Relaxed structures: P21/m V2O5(001) on P-6m2 InSe(0001)

2 cells of V2O5(001) on 3 of InSe(0001), with [1-10] along [1-100]; the film is strained by −1.8% and −3.4% in the plane and +4.2% along its normal. The learned potential PET-MAD placed the film on the substrate, for up to three pairs of terminations. DFT then relaxed up to 6 Å on each side of the interface, with the rest of the substrate held and the rest of the film rigid, and the same atoms of each slab alone.

The interface (24 In, 60 O, 24 Se and 24 V atoms), relaxed in r2SCAN+rVV10:
132
Lattice="0 6.9732 0 -6.039 -3.4866 0 0 0 69.12" pbc="T T F"
Se -6.034 -3.48 7.214
Se -4.021 0.007 7.214
Se -2.008 3.493 7.214
In -6.034 -1.156 8.486
In -2.008 -1.156 8.486
In -4.021 2.331 8.486
In -2.013 -1.162 11.275
In -4.026 2.324 11.275
In 0 2.324 11.275
Se -4.026 0 12.543
Se 0 0 12.543
Se -2.013 3.487 12.543
Se -4.026 -2.324 15.665
Se -2.013 1.162 15.665
Se 0 4.649 15.665
In -4.026 0 16.933
In 0 0 16.933
In -2.013 3.487 16.933
In -4.026 0 19.72
In 0 0 19.72
In -2.013 3.487 19.72
Se -4.026 -2.324 20.988
Se -2.013 1.162 20.988
Se 0 4.649 20.988
Se -4.026 0 24.11
Se 0 0 24.11
Se -2.013 3.487 24.11
In -2.013 -1.162 25.378
In -4.026 2.324 25.378
In 0 2.324 25.378
In -2.013 -1.162 28.166
In -4.026 2.324 28.166
In 0 2.324 28.166
Se -4.026 0 29.433
Se 0 0 29.433
Se -2.013 3.487 29.433
Se -4.026 -2.324 32.555
Se -2.013 1.162 32.555
Se 0 4.649 32.555
In -4.033 -0.004 33.835
In -6.034 3.483 33.821
In -2.011 3.493 33.817
In -4.051 -0.015 36.63
In -6.008 3.469 36.605
In -1.998 3.516 36.598
Se -2.007 1.166 37.768
Se -4.013 4.632 37.877
Se -0.004 4.655 37.897
O -3.509 0.072 40.161
O -0.314 1.915 40.159
O -5.279 3.37 41.547
O -2.278 5.102 41.547
V -3.211 -0.265 41.665
V -0.171 1.491 41.663
O -1.688 0.612 42.232
O -4.704 -1.138 42.316
O -4.088 1.28 42.522
O -1.065 3.025 42.52
V -4.855 2.617 43.034
V -1.837 4.359 43.035
O -3.493 3.743 43.53
O -0.477 5.492 43.524
O -5.881 -2.598 43.918
O -2.853 -0.849 43.917
V -4.52 -1.461 44.431
V -1.497 0.277 44.439
O -5.285 -0.133 44.971
O -2.267 1.61 44.963
O -4.662 2.284 45.198
O -1.639 4.029 45.197
V -3.133 3.148 45.825
V -0.113 4.891 45.826
O -4.078 -2.23 45.884
O -1.063 -0.481 45.892
O -3.384 -0.032 47.349
O -5.967 1.118 47.348
O -0.364 1.711 47.349
O -2.947 2.862 47.348
O -5.295 3.377 48.834
O -2.276 5.12 48.834
V -3.211 -0.278 48.895
V -0.191 1.466 48.895
O -4.713 -1.119 49.537
O -1.694 0.624 49.537
O -4.071 1.33 49.677
O -1.052 3.073 49.677
V -4.857 2.59 50.3
V -1.838 4.333 50.3
O -3.476 3.692 50.809
O -0.457 5.436 50.809
O -5.884 -2.581 51.174
O -2.865 -0.838 51.174
V -4.505 -1.475 51.685
V -1.486 0.269 51.685
O -5.292 -0.217 52.31
O -2.272 1.526 52.31
O -4.648 2.232 52.448
O -1.629 3.975 52.448
V -3.136 3.136 53.09
V -0.116 4.879 53.09
O -4.068 -2.26 53.151
O -1.049 -0.516 53.151
O -3.402 -0.001 54.638
O -5.984 1.149 54.637
O -0.382 1.743 54.638
O -2.965 2.893 54.637
O -5.313 3.408 56.123
O -2.294 5.151 56.123
V -3.248 -0.241 56.173
V -0.229 1.502 56.173
O -4.74 -1.102 56.782
O -1.72 0.641 56.782
O -4.112 1.317 57.046
O -1.092 3.06 57.046
V -4.875 2.643 57.579
V -1.856 4.387 57.579
O -3.513 3.767 58.091
O -0.493 5.51 58.091
O -5.9 -2.57 58.495
O -2.88 -0.827 58.495
V -4.527 -1.465 59.02
V -1.507 0.278 59.02
O -5.295 -0.128 59.523
O -2.276 1.615 59.523
O -4.674 2.295 59.771
O -1.654 4.039 59.771
V -3.146 3.157 60.394
V -0.127 4.901 60.394
O -4.099 -2.2 60.489
O -1.079 -0.456 60.489
O -5.954 1.06 61.892
O -2.934 2.803 61.892

The strained slab of P21/m V2O5(001) alone (60 O and 24 V atoms), relaxed in r2SCAN+rVV10:
84
Lattice="0 6.9732 0 -6.039 -3.4866 0 0 0 35.84" pbc="T T F"
O -3.424 0.115 7.057
O -0.404 1.858 7.057
O -5.291 3.365 8.461
O -2.272 5.108 8.461
V -3.208 -0.256 8.554
V -0.188 1.488 8.554
O -4.713 -1.13 9.182
O -1.694 0.614 9.182
O -4.09 1.284 9.424
O -1.071 3.027 9.424
V -4.857 2.62 9.939
V -1.838 4.363 9.939
O -3.493 3.745 10.442
O -0.474 5.488 10.442
O -5.879 -2.596 10.835
O -2.86 -0.852 10.835
V -4.521 -1.462 11.341
V -1.502 0.281 11.34
O -5.285 -0.134 11.881
O -2.265 1.61 11.88
O -4.653 2.285 12.117
O -1.633 4.029 12.117
V -3.124 3.163 12.744
V -0.104 4.906 12.744
O -4.079 -2.224 12.801
O -1.06 -0.481 12.801
O -3.367 -0.014 14.27
O -5.95 1.136 14.27
O -0.348 1.729 14.27
O -2.93 2.88 14.27
V -3.194 -0.26 15.816
V -0.175 1.484 15.816
O -5.279 3.395 15.755
O -2.259 5.138 15.755
O -4.697 -1.101 16.458
O -1.677 0.642 16.458
O -4.054 1.348 16.598
O -1.035 3.091 16.598
V -4.84 2.608 17.221
V -1.821 4.351 17.221
O -3.459 3.71 17.73
O -0.44 5.454 17.73
O -5.868 -2.563 18.096
O -2.848 -0.82 18.096
V -4.489 -1.457 18.606
V -1.469 0.287 18.606
O -5.275 -0.199 19.231
O -2.256 1.544 19.231
O -4.632 2.25 19.37
O -1.612 3.993 19.37
V -3.119 3.154 20.011
V -0.1 4.897 20.011
O -4.051 -2.242 20.072
O -1.032 -0.498 20.072
O -3.385 0.017 21.559
O -5.968 1.167 21.558
O -0.366 1.761 21.559
O -2.948 2.911 21.558
O -5.296 3.426 23.044
O -2.277 5.169 23.044
V -3.231 -0.223 23.094
V -0.212 1.52 23.094
O -4.723 -1.084 23.703
O -1.703 0.659 23.703
O -4.095 1.335 23.967
O -1.075 3.078 23.967
V -4.859 2.661 24.5
V -1.839 4.405 24.5
O -3.496 3.785 25.012
O -0.476 5.528 25.012
O -5.883 -2.552 25.416
O -2.863 -0.809 25.416
V -4.51 -1.447 25.941
V -1.49 0.296 25.941
O -5.279 -0.11 26.444
O -2.259 1.633 26.444
O -4.657 2.313 26.692
O -1.638 4.057 26.692
V -3.13 3.175 27.315
V -0.11 4.919 27.315
O -4.082 -2.182 27.41
O -1.062 -0.438 27.41
O -5.937 1.078 28.813
O -2.918 2.821 28.813
